Relaxed structures: Im-3m Li(110) on P63/mcm Ti5Si3(10-10)

9 cells of Li(110) on 2 of Ti5Si3(10-10), with [1-11] along [1-213]; the film is strained by +1.0% and −2.1% in the plane and +0.9% along its normal. The learned potential PET-MAD placed the film on the substrate, for up to three pairs of terminations. DFT then relaxed up to 6 Å on each side of the interface, with the rest of the substrate held and the rest of the film rigid, and the same atoms of each slab alone.

The interface (Li45Si24Ti40), relaxed in r2SCAN+rVV10:
109
Lattice="5.1035 7.44 0 -5.1035 7.44 0 0 0 38.4" pbc="T T F"
Si 1.276 2.251 7.585
Si -1.277 5.204 7.584
Si 1.276 9.691 7.585
Si -1.277 12.644 7.584
Ti 0.001 0.006 7.954
Ti -2.553 7.449 7.956
Ti 0 7.446 7.954
Ti 2.55 7.449 7.956
Ti -1.27 2.777 8.443
Ti 1.278 4.681 8.427
Ti -1.27 10.217 8.443
Ti 1.278 12.121 8.427
Ti 1.277 1.898 10.123
Ti -1.278 5.544 10.123
Si -3.829 6.625 10.086
Si 1.274 6.625 10.086
Si -1.274 8.258 10.088
Si 3.83 8.258 10.088
Ti 1.277 9.338 10.123
Ti -1.278 12.984 10.123
Ti -1.277 2.793 11.703
Ti 1.274 4.647 11.7
Ti -1.277 10.233 11.703
Ti 1.274 12.087 11.7
Ti 0.001 0 12.23
Ti -2.552 7.441 12.229
Ti 0.001 7.44 12.23
Ti 2.552 7.441 12.229
Si 1.276 2.261 12.611
Si -1.276 5.179 12.611
Si 1.276 9.701 12.611
Si -1.276 12.619 12.611
Si -3.828 5.981 14.001
Si 1.276 5.981 14.001
Si -1.276 8.899 14.001
Si 3.828 8.899 14.001
Ti -2.551 3.72 14.386
Ti 0 3.72 14.383
Ti 2.552 3.72 14.39
Ti 0 11.161 14.384
Ti -1.271 6.513 14.924
Ti 3.824 6.518 14.915
Ti -3.823 8.363 14.918
Ti 1.271 8.368 14.926
Si 1.252 2.911 16.527
Si -1.281 4.506 16.536
Ti -3.813 5.617 16.531
Ti 1.269 5.589 16.505
Ti -1.269 9.297 16.502
Ti 3.816 9.265 16.532
Si 1.285 10.376 16.536
Si -1.253 11.974 16.527
Ti -1.237 6.516 18.061
Ti 3.809 6.515 18.125
Ti -3.802 8.372 18.126
Ti 1.238 8.374 18.076
Ti 2.55 3.726 18.623
Ti -2.549 3.724 18.701
Ti -0.007 3.706 18.685
Ti 0.01 11.182 18.681
Si 1.31 5.975 19.023
Si -1.308 8.917 19.021
Si -3.825 6.001 19.062
Si 3.828 8.884 19.064
Li -2.047 7.105 20.78
Li -5.08 7.46 20.849
Li 2.106 7.743 20.793
Li 3.346 5.117 21.003
Li -3.25 9.764 21.006
Li -0.043 9.68 21.138
Li 0.126 5.185 21.172
Li -1.509 2.645 21.309
Li 1.549 12.246 21.305
Li -3.356 7.55 23.547
Li 0.014 7.558 23.513
Li 0.166 2.683 23.626
Li -1.658 5.059 23.609
Li 1.8 5.164 23.638
Li 3.478 7.652 23.555
Li -1.673 10.108 23.609
Li 1.695 10.071 23.616
Li -0.038 12.573 23.644
Li 0.048 0.235 26.026
Li -1.653 2.715 26.026
Li 1.749 2.715 26.026
Li -3.354 5.195 26.026
Li 0.048 5.195 26.026
Li 3.451 5.195 26.026
Li -1.653 7.675 26.026
Li 1.749 7.675 26.026
Li 0.048 10.155 26.026
Li 0.048 2.7 28.459
Li -1.653 5.18 28.459
Li 1.75 5.18 28.459
Li -3.354 7.66 28.459
Li 0.048 7.66 28.459
Li 3.451 7.66 28.459
Li -1.653 10.139 28.459
Li 1.75 10.139 28.459
Li 0.048 12.62 28.459
Li 0.046 0.233 30.839
Li -1.655 2.713 30.839
Li 1.747 2.713 30.839
Li -3.356 5.193 30.839
Li 0.046 5.193 30.839
Li 3.448 5.193 30.839
Li -1.655 7.673 30.839
Li 1.747 7.673 30.839
Li 0.046 10.153 30.839

The strained slab of Im-3m Li(110) alone (Li45), relaxed in r2SCAN+rVV10:
45
Lattice="5.1035 7.44 0 -5.1035 7.44 0 0 0 23.04" pbc="T T F"
Li 0.068 0.297 6.707
Li -1.646 2.777 6.707
Li 1.768 2.774 6.708
Li -3.335 5.261 6.723
Li 0.065 5.255 6.726
Li 3.456 5.273 6.734
Li -1.638 7.736 6.715
Li 1.749 7.751 6.708
Li 0.049 10.232 6.703
Li 0.057 2.683 9.091
Li -1.642 5.158 9.105
Li 1.759 5.159 9.116
Li 0.063 7.637 9.098
Li 3.462 7.643 9.095
Li -3.334 7.654 9.098
Li -1.634 10.141 9.096
Li 1.757 10.118 9.09
Li 0.075 12.615 9.106
Li 0.062 0.246 11.524
Li -1.639 2.726 11.524
Li 1.763 2.726 11.524
Li -3.341 5.206 11.524
Li 0.062 5.206 11.524
Li 3.464 5.206 11.524
Li -1.639 7.686 11.524
Li 1.763 7.686 11.524
Li 0.062 10.166 11.524
Li 0.062 2.711 13.957
Li -1.639 5.191 13.957
Li 1.763 5.191 13.957
Li -3.34 7.671 13.957
Li 0.062 7.671 13.957
Li 3.464 7.671 13.957
Li -1.639 10.151 13.957
Li 1.763 10.151 13.957
Li 0.062 12.631 13.957
Li 0.06 0.245 16.337
Li -1.641 2.725 16.337
Li 1.761 2.725 16.337
Li -3.343 5.205 16.337
Li 0.06 5.205 16.337
Li 3.462 5.205 16.337
Li -1.641 7.685 16.337
Li 1.761 7.685 16.337
Li 0.06 10.165 16.337

The interface (Li45Si24Ti40), relaxed in r2SCAN+rVV10:
109
Lattice="5.1035 7.44 0 -5.1035 7.44 0 0 0 35.84" pbc="T T F"
Ti -1.278 6.434 6.541
Ti 3.826 6.434 6.541
Ti -3.827 8.451 6.541
Ti 1.276 8.451 6.541
Ti 0.002 3.72 6.969
Ti 2.549 3.721 6.966
Ti 0.002 11.16 6.969
Ti 2.549 11.162 6.966
Si -3.828 5.988 7.189
Si 1.275 5.988 7.189
Si -1.275 8.893 7.185
Si 3.829 8.893 7.185
Si 1.278 2.285 8.731
Si -1.275 5.155 8.73
Si 1.278 9.725 8.731
Si -1.275 12.595 8.73
Ti 0 0.001 9.029
Ti -2.551 7.44 9.027
Ti 0 7.441 9.029
Ti 2.552 7.44 9.027
Ti -1.276 2.781 9.612
Ti 1.276 4.658 9.612
Ti -1.275 10.221 9.612
Ti 1.276 12.098 9.612
Ti 1.276 1.86 11.199
Ti -1.276 5.58 11.199
Ti 3.828 5.58 11.199
Si -3.828 6.638 11.199
Si 1.276 6.638 11.199
Si -1.276 8.242 11.199
Si 3.828 8.242 11.199
Ti 1.276 9.3 11.199
Ti -1.278 2.795 12.795
Ti 1.276 4.645 12.795
Ti -1.277 10.237 12.792
Ti 1.275 12.083 12.794
Ti -5.103 7.439 13.331
Ti -2.551 7.44 13.333
Ti -0.001 7.439 13.332
Ti 2.551 7.438 13.332
Si 1.272 2.263 13.728
Si -1.276 5.177 13.732
Si 1.275 9.7 13.732
Si -1.274 12.617 13.727
Si -3.827 5.981 15.088
Si 1.272 5.983 15.089
Si -1.272 8.896 15.085
Si 3.827 8.895 15.083
Ti -2.55 3.718 15.512
Ti -0.002 3.718 15.518
Ti 2.55 3.72 15.5
Ti 0.002 11.161 15.51
Ti -1.281 6.516 16.061
Ti 3.827 6.517 16.062
Ti -3.827 8.364 16.054
Ti 1.277 8.365 16.071
Ti -3.837 5.595 17.543
Ti 1.277 5.594 17.543
Ti -1.263 9.287 17.535
Ti 3.833 9.268 17.531
Si -1.292 11.925 17.643
Si 1.274 2.934 17.657
Si -1.287 4.497 17.667
Si 1.289 10.392 17.667
Li 3.764 6.515 19.124
Li -1.224 6.619 19.105
Li -3.746 8.241 19.105
Li 1.291 8.319 19.172
Li 0.071 3.864 19.727
Li -2.539 11.036 19.73
Li -0.016 11.241 19.741
Li -2.571 3.749 19.772
Li 4.036 8.882 20.471
Li -3.08 6.315 21.524
Li 0.916 6.284 21.463
Li -1.084 8.807 21.612
Li 4.131 6.415 22.03
Li 0.911 1.654 22.186
Li 2.138 8.935 22.21
Li -1.076 4.05 22.281
Li 2.47 4.032 22.342
Li 0.616 11.33 22.346
Li 0.671 3.896 24.51
Li -1.031 6.376 24.51
Li 2.372 6.376 24.51
Li -2.732 8.856 24.51
Li 0.671 8.856 24.51
Li 4.073 8.856 24.51
Li -1.031 11.336 24.51
Li 2.372 11.336 24.51
Li 0.67 13.816 24.51
Li 0.67 1.4 26.943
Li -1.031 3.881 26.943
Li 2.372 3.881 26.943
Li -2.732 6.36 26.943
Li 0.671 6.36 26.943
Li 4.073 6.36 26.943
Li -1.031 8.84 26.943
Li 2.372 8.84 26.943
Li 0.67 11.32 26.943
Li 0.668 3.894 29.323
Li -1.033 6.374 29.323
Li 2.369 6.374 29.323
Li -2.734 8.854 29.323
Li 0.668 8.854 29.323
Li 4.071 8.854 29.323
Li -1.033 11.334 29.323
Li 2.369 11.334 29.323
Li 0.668 13.814 29.323

The interface (Li45Si24Ti40), relaxed in r2SCAN+rVV10:
109
Lattice="5.1035 7.44 0 -5.1035 7.44 0 0 0 36" pbc="T T F"
Si 1.265 2.915 6.563
Si -1.266 4.53 6.564
Si 1.265 10.356 6.563
Si -1.266 11.97 6.564
Ti -1.284 1.917 6.666
Ti 1.281 5.529 6.666
Ti -1.284 9.357 6.666
Ti 1.281 12.969 6.666
Ti -1.275 6.496 8.146
Ti 3.829 6.496 8.146
Ti -3.829 8.384 8.146
Ti 1.275 8.384 8.146
Ti -2.551 3.721 8.707
Ti 0 3.72 8.715
Ti 2.552 3.721 8.707
Ti 0 11.16 8.715
Si -3.827 5.991 9.096
Si 1.276 5.991 9.096
Si -1.277 8.889 9.096
Si 3.826 8.889 9.096
Si 1.278 2.254 10.472
Si -1.275 5.185 10.473
Si 1.278 9.694 10.472
Si -1.275 12.625 10.473
Ti 0 0 10.864
Ti -2.551 7.44 10.863
Ti 0 7.44 10.864
Ti 2.552 7.44 10.863
Ti -1.276 2.79 11.38
Ti 1.276 4.65 11.38
Ti -1.276 10.23 11.38
Ti 1.276 12.09 11.38
Ti 1.279 1.866 12.994
Ti -1.277 5.581 12.99
Ti 3.825 5.576 12.995
Si -3.836 6.637 13.002
Si 1.274 6.638 12.997
Si 3.836 8.247 12.999
Si -1.271 8.251 12.997
Ti 1.278 9.311 12.996
Ti -1.275 2.8 14.577
Ti 1.272 4.665 14.602
Ti -1.272 10.237 14.585
Ti 1.273 12.107 14.609
Ti -2.549 7.446 15.146
Ti 2.552 7.452 15.145
Ti -0.001 0.01 15.172
Ti 0.004 7.447 15.15
Si 1.284 2.297 15.491
Si -1.276 5.161 15.485
Si 1.281 9.735 15.502
Si -1.293 12.598 15.493
Si -1.282 8.907 16.933
Si 3.793 8.921 16.942
Si -3.802 6.004 16.984
Si 1.304 6.005 16.965
Ti -2.54 3.749 17.293
Ti 0.011 3.731 17.3
Ti 2.539 3.716 17.32
Ti -0.014 11.181 17.3
Ti -1.222 6.479 17.677
Ti 3.858 6.48 17.674
Ti -3.859 8.432 17.687
Ti 1.248 8.454 17.722
Li 3.467 9.204 19.438
Li -3.413 6.12 19.52
Li 1.322 6.157 19.541
Li -1.207 8.866 19.49
Li -0.964 4.458 19.999
Li 1.05 10.953 19.971
Li -1.813 11.687 20.047
Li 1.115 2.275 20.167
Li 4.401 6.897 20.384
Li -0.775 6.808 21.822
Li 1.147 9.018 21.883
Li 1.025 4.319 22.333
Li -3.804 7.031 22.294
Li -0.728 1.824 22.361
Li -2.406 4.275 22.389
Li 2.649 6.656 22.366
Li -2.115 9.481 22.358
Li -0.398 11.905 22.411
Li 1.11 1.898 24.699
Li -0.592 4.378 24.699
Li 2.811 4.378 24.699
Li -2.293 6.858 24.699
Li 1.11 6.858 24.699
Li 4.512 6.858 24.699
Li -0.592 9.338 24.699
Li 2.811 9.338 24.699
Li 1.11 11.818 24.699
Li -0.592 1.883 27.132
Li -2.293 4.363 27.132
Li 1.11 4.363 27.132
Li -3.994 6.843 27.132
Li -0.591 6.843 27.132
Li 2.811 6.843 27.132
Li -2.293 9.323 27.132
Li 1.11 9.322 27.132
Li -0.591 11.803 27.132
Li 1.107 1.896 29.512
Li -0.594 4.376 29.512
Li 2.809 4.376 29.512
Li -2.295 6.856 29.512
Li 1.107 6.856 29.512
Li 4.51 6.856 29.512
Li -0.594 9.336 29.512
Li 2.809 9.336 29.512
Li 1.107 11.816 29.512
